Relaxed surfaces of Ni3Al4Cr14B14 (Cmmm)

Miller indices refer to the conventional cell with roughly a = 2.9 Å, b = 74.7 Å, c = 2.9 Å. A slab's termination, or an adsorbate's site, needn't be the most stable one. Unless it was free, the lattice is the bulk crystal's, which may come from another functional.

A (010) slab (8 Al, 28 B, 28 Cr and 6 Ni atoms), relaxed in r2SCAN with the first 54 atoms held:
70
Lattice="4.1069 0 0 -0.008 4.1069 0 0 0 50.2858" pbc="T T F"
Al 2.052 0.001 11.39
Al 4.101 2.055 11.39
Ni 4.105 0.001 12.835
Ni 2.048 2.055 12.835
Al 2.052 0.001 14.192
Al 4.101 2.055 14.192
Cr 4.105 0.001 15.864
Cr 2.047 2.054 15.864
B 2.052 0.001 16.456
B 4.101 2.055 16.456
B 3.077 1.028 17.458
B 1.019 3.082 17.458
Cr 1.024 1.028 18.112
Cr 3.073 3.082 18.112
Cr 3.077 1.029 19.72
Cr 1.019 3.082 19.72
B 1.024 1.029 20.358
B 3.073 3.082 20.358
B 2.052 0.002 21.373
B 4.101 2.056 21.373
Cr 4.105 0.002 21.993
Cr 2.048 2.056 21.993
Cr 2.053 0.002 23.64
Cr 4.102 2.056 23.64
B 4.106 0.002 24.259
B 2.048 2.055 24.259
B 1.023 1.028 25.279
B 3.073 3.081 25.279
Cr 3.077 1.027 25.899
Cr 1.019 3.081 25.899
Cr 1.022 1.029 27.537
Cr 3.071 3.083 27.537
B 3.076 1.028 28.161
B 1.019 3.082 28.161
B 4.105 0.002 29.177
B 2.047 2.055 29.177
Cr 2.052 0.001 29.801
Cr 4.102 2.055 29.801
Cr 4.104 0.003 31.439
Cr 2.046 2.056 31.439
B 2.051 0.002 32.059
B 4.1 2.056 32.059
B 3.076 1.029 33.079
B 1.019 3.083 33.079
Cr 1.023 1.03 33.698
Cr 3.073 3.083 33.698
Cr 3.077 1.029 35.345
Cr 1.019 3.082 35.345
B 1.023 1.029 35.965
B 3.073 3.082 35.965
B 2.051 0.003 36.979
B 4.101 2.056 36.979
Cr 4.105 0.002 37.618
Cr 2.048 2.056 37.618
Ni 4.105 0.001 7.31
Ni 2.048 2.055 7.31
Al 2.052 0.001 8.541
Al 4.101 2.055 8.541
Ni 4.105 0.001 10.05
Ni 2.048 2.055 10.05
Cr 2.048 0.006 39.242
Cr 4.098 2.06 39.242
B 4.103 0.005 39.877
B 2.045 2.058 39.877
B 1.023 1.029 40.87
B 3.072 3.083 40.87
Cr 3.076 1.029 41.524
Cr 1.018 3.083 41.524
Al 1.023 1.029 43.133
Al 3.072 3.082 43.133

A (010) slab (8 Al, 28 B, 28 Cr and 6 Ni atoms), relaxed in r2SCAN with the first 56 atoms held:
70
Lattice="4.1069 0 0 -0.008 4.1069 0 0 0 50.1985" pbc="T T F"
Ni 3.077 1.027 11.39
Ni 1.02 3.081 11.39
Al 1.024 1.027 12.747
Al 3.073 3.081 12.747
Cr 3.077 1.027 14.419
Cr 1.019 3.08 14.419
B 1.024 1.027 15.011
B 3.073 3.081 15.011
B 4.106 0.001 16.013
B 2.049 2.054 16.013
Cr 2.053 0.001 16.668
Cr -0.004 2.054 16.668
Cr 4.106 0.001 18.275
Cr 2.049 2.055 18.275
B 2.053 0.001 18.914
B 4.103 2.054 18.914
B 1.024 1.028 19.928
B 3.073 3.082 19.928
Cr 3.077 1.028 20.548
Cr 1.02 3.082 20.548
Cr 1.025 1.028 22.195
Cr 3.074 3.082 22.195
B 3.078 1.028 22.814
B 1.02 3.081 22.814
B 2.053 0 23.834
B 4.102 2.054 23.834
Cr 4.106 0 24.454
Cr 2.049 2.053 24.454
Cr 2.051 0.002 26.093
Cr 4.101 2.055 26.093
B 4.106 0.001 26.716
B 2.048 2.054 26.716
B 3.077 1.028 27.732
B 1.019 3.081 27.732
Cr 1.024 1.027 28.356
Cr 3.074 3.08 28.356
Cr 3.076 1.028 29.994
Cr 1.018 3.082 29.994
B 1.023 1.028 30.614
B 3.072 3.082 30.614
B 4.106 0.002 31.634
B 2.048 2.055 31.634
Cr 2.053 0.002 32.253
Cr 4.102 2.056 32.253
Cr 4.106 0.002 33.9
Cr 2.049 2.055 33.9
B 2.053 0.002 34.52
B 4.102 2.055 34.52
B 1.023 1.029 35.535
B 3.073 3.082 35.535
Cr 3.077 1.028 36.174
Cr 1.02 3.082 36.174
Cr 1.023 1.029 37.781
Cr 3.073 3.082 37.781
B 3.077 1.028 38.435
B 1.019 3.082 38.435
Al 1.024 1.027 7.169
Al 3.073 3.081 7.169
Ni 3.077 1.027 8.468
Ni 1.02 3.081 8.468
Al 1.024 1.027 9.938
Al 3.073 3.081 9.938
B 2.052 0.002 39.446
B 4.101 2.055 39.446
Cr 4.105 0.002 40.034
Cr 2.048 2.055 40.034
Al 2.052 0.002 41.784
Al 4.101 2.055 41.784
Ni 4.105 0.002 43
Ni 2.048 2.055 43
